Relaxed crystal structures

MgCu2HgSn2 (P-4m2), relaxed in r2SCAN:
{"group": "P-4m2", "cell": {"a": 4.414, "c": 6.247}, "sites": [["Mg", "1a", 0, 0, 0], ["Hg", "1c", 0.5, 0.5, 0.5], ["Sn", "1d", 0, 0, 0.5], ["Sn", "1b", 0.5, 0.5, 0], ["Cu", "2g", 0, 0.5, 0.2443]]}

Mg4Cu4Sn3Ge (P-43m), relaxed in r2SCAN:
{"group": "P-43m", "cell": {"a": 6.109}, "sites": [["Ge", "1a", 0, 0, 0], ["Sn", "3c", 0, 0.5, 0.5], ["Mg", "1b", 0.5, 0.5, 0.5], ["Mg", "3d", 0.5, 0, 0], ["Cu", "4e", 0.2426, 0.2426, 0.2426]]}

Mg2Cu2SnGe (P-4m2), relaxed in r2SCAN:
{"group": "P-4m2", "cell": {"a": 4.265, "c": 6.033}, "sites": [["Mg", "1a", 0, 0, 0], ["Mg", "1c", 0.5, 0.5, 0.5], ["Sn", "1d", 0, 0, 0.5], ["Ge", "1b", 0.5, 0.5, 0], ["Cu", "2g", 0, 0.5, 0.2363]]}

Mg4Cu4InSn3 (P-43m), relaxed in r2SCAN:
{"group": "P-43m", "cell": {"a": 6.189}, "sites": [["In", "1a", 0, 0, 0], ["Sn", "3c", 0, 0.5, 0.5], ["Mg", "1b", 0.5, 0.5, 0.5], ["Mg", "3d", 0.5, 0, 0], ["Cu", "4e", 0.2527, 0.2527, 0.2527]]}

Mg8Cu8GaSn7 (F-43m), relaxed in r2SCAN:
{"group": "F-43m", "cell": {"a": 12.302}, "sites": [["Ga", "4a", 0, 0, 0], ["Sn", "4b", 0.5, 0.5, 0.5], ["Sn", "24g", -0.0002, 0.25, 0.25], ["Mg", "24f", 0.2466, 0, 0], ["Mg", "4c", 0.25, 0.25, 0.25], ["Mg", "4d", 0.75, 0.75, 0.75], ["Cu", "16e", 0.1233, 0.1233, 0.1233], ["Cu", "16e", 0.6248, 0.6248, 0.6248]]}

NaLi3Cu2Sn2 (P-4m2), relaxed in r2SCAN:
{"group": "P-4m2", "cell": {"a": 4.528, "c": 6.438}, "sites": [["Na", "1a", 0, 0, 0], ["Li", "1c", 0.5, 0.5, 0.5], ["Sn", "1d", 0, 0, 0.5], ["Sn", "1b", 0.5, 0.5, 0], ["Cu", "2g", 0, 0.5, 0.2641], ["Li", "2g", 0, 0.5, 0.7383]]}

Li15MgCu8Sn8 (F-43m), relaxed in r2SCAN:
{"group": "F-43m", "cell": {"a": 12.554}, "sites": [["Mg", "4a", 0, 0, 0], ["Li", "4b", 0.5, 0.5, 0.5], ["Li", "24g", 0.0006, 0.25, 0.25], ["Sn", "24f", 0.251, 0, 0], ["Sn", "4c", 0.25, 0.25, 0.25], ["Sn", "4d", 0.75, 0.75, 0.75], ["Cu", "16e", 0.1254, 0.1254, 0.1254], ["Cu", "16e", 0.6257, 0.6257, 0.6257], ["Li", "16e", 0.8721, 0.8721, 0.8721], ["Li", "16e", 0.3745, 0.3745, 0.3745]]}

NaLi7Cu4Pb2Sn2 (P-42m), relaxed in r2SCAN:
{"group": "P-42m", "cell": {"a": 6.379, "c": 6.452}, "sites": [["Na", "1a", 0, 0, 0], ["Li", "1d", 0.5, 0.5, 0], ["Li", "2f", 0.5, 0, 0.5], ["Sn", "1b", 0.5, 0.5, 0.5], ["Sn", "1c", 0, 0, 0.5], ["Pb", "2e", 0.5, 0, 0], ["Cu", "4n", 0.255, 0.255, 0.2681], ["Li", "4n", 0.7453, 0.7453, 0.7389]]}

NaLi3Cu2Sn2 (R3m), relaxed in r2SCAN:
{"group": "R3m", "cell": {"a": 4.52, "c": 22.418}, "sites": [["Sn", "3a", 0, 0, 0], ["Cu", "3a", 0, 0, 0.1204], ["Na", "3a", 0, 0, 0.2479], ["Li", "3a", 0, 0, 0.3742], ["Sn", "3a", 0, 0, 0.4953], ["Cu", "3a", 0, 0, 0.6308], ["Li", "3a", 0, 0, 0.7493], ["Li", "3a", 0, 0, 0.8704]]}

NaLi3Cu2Sn2 (P3m1), relaxed in r2SCAN:
{"group": "P3m1", "cell": {"a": 4.405, "c": 9.568}, "sites": [["Cu", "1a", 0, 0, 0], ["Sn", "1b", "1/3", "2/3", -0.0052], ["Cu", "1a", 0, 0, 0.5623], ["Sn", "1c", "2/3", "1/3", 0.5301], ["Na", "1b", "1/3", "2/3", 0.3362], ["Li", "1c", "2/3", "1/3", 0.1348], ["Li", "1c", "2/3", "1/3", 0.8401], ["Li", "1b", "1/3", "2/3", 0.6832]]}

NaLi3Cu2Sn2 (I-42d), relaxed in r2SCAN:
{"group": "I-42d", "cell": {"a": 6.41, "c": 12.846}, "sites": [["Na", "4a", 0, 0, 0], ["Li", "4b", 0, 0, 0.5], ["Sn", "8c", 0, 0, 0.2485], ["Cu", "8d", 0.2664, 0.25, 0.125], ["Li", "8d", 0.7372, 0.25, 0.125]]}
